Relaxed structures from a DFT study of a free-standing 3.1 nm thick (100) film of CoSi2 (Fm-3m); 23 atomic layers, both faces Si-terminated

They can include metastable forms, forms that only their symmetry keeps from distorting, and reference structures, such as a clean host or a free molecule. Many lattices were held, and may come from another functional.

A film (11 Co and 24 Si atoms), relaxed in PBEsol:
35
Lattice="3.757 0 0 0 3.757 0 0 0 44.2" pbc="T T F"
Si 1.878 0 7.499
Si 0 1.878 7.499
Co 0 0 8.808
Si 1.878 0 10.139
Si 0 1.878 10.139
Co 1.878 1.878 11.459
Si 1.878 0 12.807
Si 0 1.878 12.807
Co 0 0 14.136
Si 1.878 0 15.46
Si 0 1.878 15.46
Co 1.878 1.878 16.788
Si 1.878 0 18.115
Si 0 1.878 18.115
Co 0 0 19.438
Si 1.878 0 20.768
Si 0 1.878 20.768
Co 1.878 1.878 22.1
Si 1.878 0 23.432
Si 0 1.878 23.432
Co 0 0 24.762
Si 1.878 0 26.085
Si 0 1.878 26.085
Co 1.878 1.878 27.412
Si 1.878 0 28.74
Si 0 1.878 28.74
Co 0 0 30.064
Si 1.878 0 31.393
Si 0 1.878 31.393
Co 1.878 1.878 32.741
Si 1.878 0 34.061
Si 0 1.878 34.061
Co 0 0 35.392
Si 1.878 0 36.701
Si 0 1.878 36.701

A film (11 Co and 24 Si atoms), relaxed in r2SCAN:
35
Lattice="3.757 0 0 0 3.757 0 0 0 44.2" pbc="T T F"
Si 1.878 0 7.508
Si 0 1.878 7.508
Co 0 0 8.804
Si 1.878 0 10.138
Si 0 1.878 10.138
Co 1.878 1.878 11.452
Si 1.878 0 12.804
Si 0 1.878 12.804
Co 0 0 14.133
Si 1.878 0 15.458
Si 0 1.878 15.458
Co 1.878 1.878 16.79
Si 1.878 0 18.117
Si 0 1.878 18.117
Co 0 0 19.445
Si 1.878 0 20.773
Si 0 1.878 20.773
Co 1.878 1.878 22.1
Si 1.878 0 23.427
Si 0 1.878 23.427
Co 0 0 24.755
Si 1.878 0 26.083
Si 0 1.878 26.083
Co 1.878 1.878 27.41
Si 1.878 0 28.742
Si 0 1.878 28.742
Co 0 0 30.067
Si 1.878 0 31.396
Si 0 1.878 31.396
Co 1.878 1.878 32.748
Si 1.878 0 34.062
Si 0 1.878 34.062
Co 0 0 35.396
Si 1.878 0 36.692
Si 0 1.878 36.692
